Relaxed structures from a DFT study of Ru (P63/mmc); in hydrostatic tension

They can include metastable forms, forms that only their symmetry keeps from distorting, and reference structures, such as a clean host or a free molecule. Many lattices were held, and may come from another functional.

The crystal (Ru), relaxed in r2SCAN with its hydrostatic tensile strain held at 0.8%:
{"group": "P6_3/mmc", "cell": {"a": 2.727, "c": 4.291}, "sites": [["Ru", "2c", "1/3", "2/3", 0.25]]}

The crystal (Ru), relaxed in r2SCAN with its hydrostatic tensile strain held at 2%:
{"group": "P6_3/mmc", "cell": {"a": 2.761, "c": 4.337}, "sites": [["Ru", "2c", "1/3", "2/3", 0.25]]}

The crystal (Ru), relaxed in r2SCAN with its hydrostatic tensile strain held at 4%:
{"group": "P6_3/mmc", "cell": {"a": 2.819, "c": 4.411}, "sites": [["Ru", "2c", "1/3", "2/3", 0.25]]}

The crystal (Ru), relaxed in r2SCAN with its hydrostatic tensile strain held at 6%:
{"group": "P6_3/mmc", "cell": {"a": 2.877, "c": 4.483}, "sites": [["Ru", "2c", "1/3", "2/3", 0.25]]}

The crystal (Ru), relaxed in r2SCAN with its hydrostatic tensile strain held at 8%:
{"group": "P6_3/mmc", "cell": {"a": 2.936, "c": 4.553}, "sites": [["Ru", "2c", "1/3", "2/3", 0.25]]}

The crystal (Ru), relaxed in r2SCAN with its hydrostatic tensile strain held at 10%:
{"group": "P6_3/mmc", "cell": {"a": 2.996, "c": 4.619}, "sites": [["Ru", "2c", "1/3", "2/3", 0.25]]}

The crystal (Ru), relaxed in r2SCAN with its hydrostatic tensile strain held at 12%:
{"group": "P6_3/mmc", "cell": {"a": 3.058, "c": 4.68}, "sites": [["Ru", "2c", "1/3", "2/3", 0.25]]}

The crystal (Ru), relaxed in r2SCAN with its hydrostatic tensile strain held at 16%:
{"group": "P6_3/mmc", "cell": {"a": 3.19, "c": 4.774}, "sites": [["Ru", "2c", "1/3", "2/3", 0.25]]}

The crystal (Ru), relaxed in r2SCAN with its hydrostatic tensile strain held at 18%:
{"group": "P6_3/mmc", "cell": {"a": 3.262, "c": 4.802}, "sites": [["Ru", "2c", "1/3", "2/3", 0.25]]}

The crystal (Ru), relaxed in r2SCAN with its hydrostatic tensile strain held at 14%:
{"group": "P6_3/mmc", "cell": {"a": 3.125, "c": 4.723}, "sites": [["Ru", "2c", "1/3", "2/3", 0.25]]}

The crystal (Ru), relaxed in PBEsol with its hydrostatic tensile strain held at 0.8%:
{"group": "P6_3/mmc", "cell": {"a": 2.714, "c": 4.278}, "sites": [["Ru", "2c", "1/3", "2/3", 0.25]]}

The crystal (Ru), relaxed in PBEsol with its hydrostatic tensile strain held at 2%:
{"group": "P6_3/mmc", "cell": {"a": 2.748, "c": 4.324}, "sites": [["Ru", "2c", "1/3", "2/3", 0.25]]}

The crystal (Ru), relaxed in PBEsol with its hydrostatic tensile strain held at 4%:
{"group": "P6_3/mmc", "cell": {"a": 2.805, "c": 4.399}, "sites": [["Ru", "2c", "1/3", "2/3", 0.25]]}

The crystal (Ru), relaxed in PBEsol with its hydrostatic tensile strain held at 6%:
{"group": "P6_3/mmc", "cell": {"a": 2.863, "c": 4.472}, "sites": [["Ru", "2c", "1/3", "2/3", 0.25]]}

The crystal (Ru), relaxed in PBEsol with its hydrostatic tensile strain held at 8%:
{"group": "P6_3/mmc", "cell": {"a": 2.921, "c": 4.543}, "sites": [["Ru", "2c", "1/3", "2/3", 0.25]]}

The crystal (Ru), relaxed in PBEsol with its hydrostatic tensile strain held at 10%:
{"group": "P6_3/mmc", "cell": {"a": 2.98, "c": 4.611}, "sites": [["Ru", "2c", "1/3", "2/3", 0.25]]}

The crystal (Ru), relaxed in PBEsol with its hydrostatic tensile strain held at 12%:
{"group": "P6_3/mmc", "cell": {"a": 3.041, "c": 4.674}, "sites": [["Ru", "2c", "1/3", "2/3", 0.25]]}

The crystal (Ru), relaxed in PBEsol with its hydrostatic tensile strain held at 16%:
{"group": "P6_3/mmc", "cell": {"a": 3.169, "c": 4.78}, "sites": [["Ru", "2c", "1/3", "2/3", 0.25]]}

The crystal (Ru), relaxed in PBEsol with its hydrostatic tensile strain held at 18%:
{"group": "P6_3/mmc", "cell": {"a": 3.238, "c": 4.818}, "sites": [["Ru", "2c", "1/3", "2/3", 0.25]]}

The crystal (Ru), relaxed in PBEsol with its hydrostatic tensile strain held at 14%:
{"group": "P6_3/mmc", "cell": {"a": 3.106, "c": 4.725}, "sites": [["Ru", "2c", "1/3", "2/3", 0.25]]}

The crystal (Ru), relaxed in RPBE with its hydrostatic tensile strain held at 0.8%:
{"group": "P6_3/mmc", "cell": {"a": 2.758, "c": 4.343}, "sites": [["Ru", "2c", "1/3", "2/3", 0.25]]}

The crystal (Ru), relaxed in RPBE with its hydrostatic tensile strain held at 2%:
{"group": "P6_3/mmc", "cell": {"a": 2.792, "c": 4.389}, "sites": [["Ru", "2c", "1/3", "2/3", 0.25]]}

The crystal (Ru), relaxed in RPBE with its hydrostatic tensile strain held at 4%:
{"group": "P6_3/mmc", "cell": {"a": 2.85, "c": 4.465}, "sites": [["Ru", "2c", "1/3", "2/3", 0.25]]}

The crystal (Ru), relaxed in RPBE with its hydrostatic tensile strain held at 6%:
{"group": "P6_3/mmc", "cell": {"a": 2.909, "c": 4.539}, "sites": [["Ru", "2c", "1/3", "2/3", 0.25]]}

The crystal (Ru), relaxed in RPBE with its hydrostatic tensile strain held at 8%:
{"group": "P6_3/mmc", "cell": {"a": 2.968, "c": 4.611}, "sites": [["Ru", "2c", "1/3", "2/3", 0.25]]}

The crystal (Ru), relaxed in RPBE with its hydrostatic tensile strain held at 10%:
{"group": "P6_3/mmc", "cell": {"a": 3.029, "c": 4.679}, "sites": [["Ru", "2c", "1/3", "2/3", 0.25]]}

The crystal (Ru), relaxed in RPBE with its hydrostatic tensile strain held at 12%:
{"group": "P6_3/mmc", "cell": {"a": 3.091, "c": 4.742}, "sites": [["Ru", "2c", "1/3", "2/3", 0.25]]}

The crystal (Ru), relaxed in RPBE with its hydrostatic tensile strain held at 16%:
{"group": "P6_3/mmc", "cell": {"a": 3.221, "c": 4.847}, "sites": [["Ru", "2c", "1/3", "2/3", 0.25]]}

The crystal (Ru), relaxed in RPBE with its hydrostatic tensile strain held at 18%:
{"group": "P6_3/mmc", "cell": {"a": 3.292, "c": 4.884}, "sites": [["Ru", "2c", "1/3", "2/3", 0.25]]}

The crystal (Ru), relaxed in RPBE with its hydrostatic tensile strain held at 14%:
{"group": "P6_3/mmc", "cell": {"a": 3.157, "c": 4.792}, "sites": [["Ru", "2c", "1/3", "2/3", 0.25]]}
